Relaxed structures: Fm-3m NiSi2(111) on P63/m Sr3GaN3(0001)

4 cells of NiSi2(111) on 1 of Sr3GaN3(0001), with [01-1] along [11-20]; the film is strained by −0.7% and −0.7% in the plane and +0.6% along its normal. The learned potential PET-MAD placed the film on the substrate, for up to three pairs of terminations. DFT then relaxed up to 6 Å on each side of the interface, with the rest of the substrate held and the rest of the film rigid, and the same atoms of each slab alone.

The interface (9 Ga, 27 N, 16 Ni, 32 Si and 27 Sr atoms), relaxed in r2SCAN+rVV10:
111
Lattice="7.5487 0 0 -3.7743 6.5373 0 0 0 48" pbc="T T F"
Ga 3.77 2.177 6.652
N 2.725 0.563 6.816
N 5.687 2.08 6.819
Sr 0.81 2.263 6.802
N 2.894 3.886 6.819
Sr -2.224 4.703 6.804
Sr 1.408 6.108 6.8
N 0.778 2.618 9.427
Ga -0.002 4.359 9.416
N -1.901 4.553 9.426
N 1.117 5.906 9.428
Sr 2.437 0.483 9.452
Sr 5.912 1.869 9.452
Sr 2.974 4.186 9.453
N 2.675 0.616 12.144
N 5.677 2.008 12.144
Ga 3.774 2.179 12.144
Sr 0.797 2.339 12.144
N 2.971 3.913 12.144
Sr -2.147 4.678 12.144
Sr 1.35 6.058 12.144
Sr 2.424 0.479 14.844
Sr 5.922 1.86 14.844
N 0.804 2.625 14.844
Sr 2.977 4.199 14.844
Ga 0 4.358 14.844
N -1.903 4.529 14.844
N 1.099 5.921 14.844
N 2.675 0.616 17.545
N 5.677 2.008 17.545
Ga 3.774 2.179 17.545
Sr 0.797 2.339 17.545
N 2.971 3.913 17.545
Sr -2.147 4.678 17.545
Sr 1.35 6.058 17.545
Sr 2.424 0.479 20.245
Sr 5.922 1.86 20.245
N 0.804 2.625 20.245
Sr 2.977 4.199 20.245
Ga 0 4.358 20.245
N -1.903 4.529 20.245
N 1.099 5.921 20.245
N 2.675 0.616 22.946
N 5.677 2.008 22.946
Ga 3.774 2.179 22.946
Sr 0.797 2.339 22.946
N 2.971 3.913 22.946
Sr -2.147 4.678 22.946
Sr 1.35 6.058 22.946
Sr 2.401 0.521 25.592
Sr 5.897 1.819 25.592
Sr 3.025 4.198 25.592
Ga 0 4.36 25.598
N 0.815 2.644 25.655
N -1.894 4.513 25.655
N 1.079 5.924 25.655
Sr 0.572 2.375 28.234
Sr -2.006 4.859 28.234
Sr 1.435 5.848 28.235
N 2.421 0.777 28.591
N 5.667 1.712 28.592
N 3.235 4.055 28.596
Ga 3.775 2.181 28.846
Si 2.019 0.872 30.376
Si 5.789 1.313 30.376
Si 3.524 4.355 30.38
Si 0.003 4.361 30.574
Ni 0.158 2.145 31.323
Ni 3.774 2.177 31.324
Ni -2 5.333 31.32
Ni 1.844 5.605 31.325
Si 0.001 0.005 32.036
Si -1.837 3.204 32.027
Si 1.919 3.351 32.028
Si -0.087 6.525 32.027
Si 0.053 2.152 33.584
Si 3.787 2.173 33.586
Si -1.912 5.418 33.582
Si 1.903 5.488 33.585
Ni -1.851 3.234 34.404
Ni 1.914 3.299 34.403
Ni -0.023 6.526 34.403
Ni -3.759 6.532 34.454
Si 1.892 1.103 35.17
Si 5.663 1.068 35.169
Si 0.012 4.353 35.163
Si 3.807 4.351 35.17
Si -1.86 3.255 36.729
Si 1.915 3.255 36.729
Si -3.747 6.524 36.729
Si 0.027 6.524 36.729
Ni 1.914 1.075 37.493
Ni 5.688 1.075 37.493
Ni 0.027 4.344 37.493
Ni 3.801 4.344 37.493
Si 0.027 2.165 38.301
Si 3.802 2.165 38.301
Si -1.86 5.434 38.301
Si 1.914 5.434 38.301
Si 1.911 1.077 39.858
Si 5.686 1.077 39.858
Si 0.024 4.345 39.858
Si 3.798 4.345 39.858
Ni 0.024 2.166 40.591
Ni 3.799 2.166 40.591
Ni -1.863 5.434 40.591
Ni 1.911 5.434 40.591
Si -1.862 3.256 41.361
Si 1.912 3.256 41.361
Si -3.749 6.524 41.361
Si 0.025 6.524 41.361

The slab of P63/m Sr3GaN3(0001) alone (9 Ga, 27 N and 27 Sr atoms), relaxed in r2SCAN+rVV10:
63
Lattice="7.5487 0 0 -3.7743 6.5373 0 0 0 35.84" pbc="T T F"
Ga 3.77 2.177 7.026
N 2.725 0.563 7.19
N 5.687 2.08 7.193
Sr 0.81 2.263 7.176
N 2.894 3.886 7.193
Sr -2.224 4.703 7.178
Sr 1.408 6.108 7.175
Sr 2.437 0.483 9.826
Sr 5.912 1.869 9.826
N 0.778 2.618 9.801
Sr 2.974 4.186 9.827
Ga -0.002 4.359 9.79
N -1.901 4.553 9.8
N 1.117 5.906 9.802
N 2.675 0.616 12.518
N 5.677 2.008 12.518
Ga 3.774 2.179 12.518
Sr 0.797 2.339 12.518
N 2.971 3.913 12.518
Sr -2.147 4.678 12.518
Sr 1.35 6.058 12.518
Sr 2.424 0.479 15.218
Sr 5.922 1.86 15.218
N 0.804 2.625 15.218
Sr 2.977 4.199 15.218
Ga 0 4.358 15.218
N -1.903 4.529 15.218
N 1.099 5.921 15.218
N 2.675 0.616 17.919
N 5.677 2.008 17.919
Ga 3.774 2.179 17.919
Sr 0.797 2.339 17.919
N 2.971 3.913 17.919
Sr -2.147 4.678 17.919
Sr 1.35 6.058 17.919
Sr 2.424 0.479 20.619
Sr 5.922 1.86 20.619
N 0.804 2.625 20.619
Sr 2.977 4.199 20.619
Ga 0 4.358 20.619
N -1.903 4.529 20.619
N 1.099 5.921 20.619
N 2.675 0.616 23.32
N 5.677 2.008 23.32
Ga 3.774 2.179 23.32
Sr 0.797 2.339 23.32
N 2.971 3.913 23.32
Sr -2.147 4.678 23.32
Sr 1.35 6.058 23.32
Sr 2.45 0.482 26.013
Sr 5.907 1.879 26.013
N 0.785 2.617 26.032
Sr 2.968 4.175 26.013
Ga 0 4.357 26.045
N -1.899 4.548 26.032
N 1.115 5.907 26.032
N 2.736 0.568 28.633
N 5.688 2.083 28.633
N 2.9 3.882 28.633
Sr 0.819 2.267 28.658
Sr -2.218 4.692 28.659
Sr 1.401 6.11 28.659
Ga 3.775 2.177 28.791

The strained slab of Fm-3m NiSi2(111) alone (16 Ni and 32 Si atoms), relaxed in r2SCAN+rVV10:
48
Lattice="7.5487 0 0 -3.7743 6.5373 0 0 0 24" pbc="T T F"
Si 1.889 1.092 6.645
Si 5.664 1.092 6.645
Si 0.002 4.361 6.645
Si 3.777 4.361 6.645
Ni 0.003 2.182 7.368
Ni 3.777 2.182 7.368
Ni -1.885 5.45 7.368
Ni 1.89 5.45 7.368
Si 0.002 0.003 8.076
Si 3.776 0.003 8.076
Si -1.885 3.272 8.076
Si 1.889 3.272 8.076
Si 0.008 2.178 9.646
Si 3.783 2.178 9.646
Si -1.879 5.447 9.646
Si 1.895 5.447 9.646
Ni 0.007 0 10.441
Ni 3.781 0 10.441
Ni -1.88 3.268 10.441
Ni 1.894 3.268 10.441
Si 1.892 1.091 11.224
Si 5.666 1.091 11.224
Si 0.005 4.359 11.224
Si 3.779 4.359 11.224
Si -1.879 3.267 12.773
Si 1.896 3.267 12.773
Si -3.766 6.536 12.773
Si 0.008 6.536 12.773
Ni 1.895 1.087 13.536
Ni 5.669 1.087 13.536
Ni 0.008 4.356 13.536
Ni 3.782 4.356 13.536
Si 0.008 2.177 14.345
Si 3.783 2.177 14.345
Si -1.879 5.446 14.345
Si 1.895 5.446 14.345
Si 1.892 1.089 15.902
Si 5.667 1.089 15.902
Si 0.005 4.357 15.902
Si 3.78 4.357 15.902
Ni 0.005 2.178 16.635
Ni 3.78 2.178 16.635
Ni -1.882 5.447 16.635
Ni 1.892 5.447 16.635
Si -1.881 3.268 17.404
Si 1.893 3.268 17.404
Si -3.768 6.536 17.404
Si 0.006 6.536 17.404
